Relaxed crystal structures

Ti3Ni3SiP2 (P-62m), relaxed in r2SCAN:
{"group": "P-62m", "cell": {"a": 5.995, "c": 3.615}, "sites": [["Ti", "3f", 0.4238, 0, 0], ["Ni", "3g", 0.7464, 0, 0.5], ["Si", "1a", 0, 0, 0], ["P", "2d", "1/3", "2/3", 0.5]]}

Ti3Ni3BeP2 (P-62m), relaxed in r2SCAN:
{"group": "P-62m", "cell": {"a": 5.899, "c": 3.583}, "sites": [["Ti", "3f", 0.4128, 0, 0], ["Ni", "3g", 0.7514, 0, 0.5], ["Be", "1a", 0, 0, 0], ["P", "2d", "1/3", "2/3", 0.5]]}

Ti3Ni3BP2 (P-62m), relaxed in r2SCAN:
{"group": "P-62m", "cell": {"a": 5.896, "c": 3.489}, "sites": [["Ti", "3f", 0.3997, 0, 0], ["Ni", "3g", 0.7543, 0, 0.5], ["B", "1a", 0, 0, 0], ["P", "2d", "1/3", "2/3", 0.5]]}
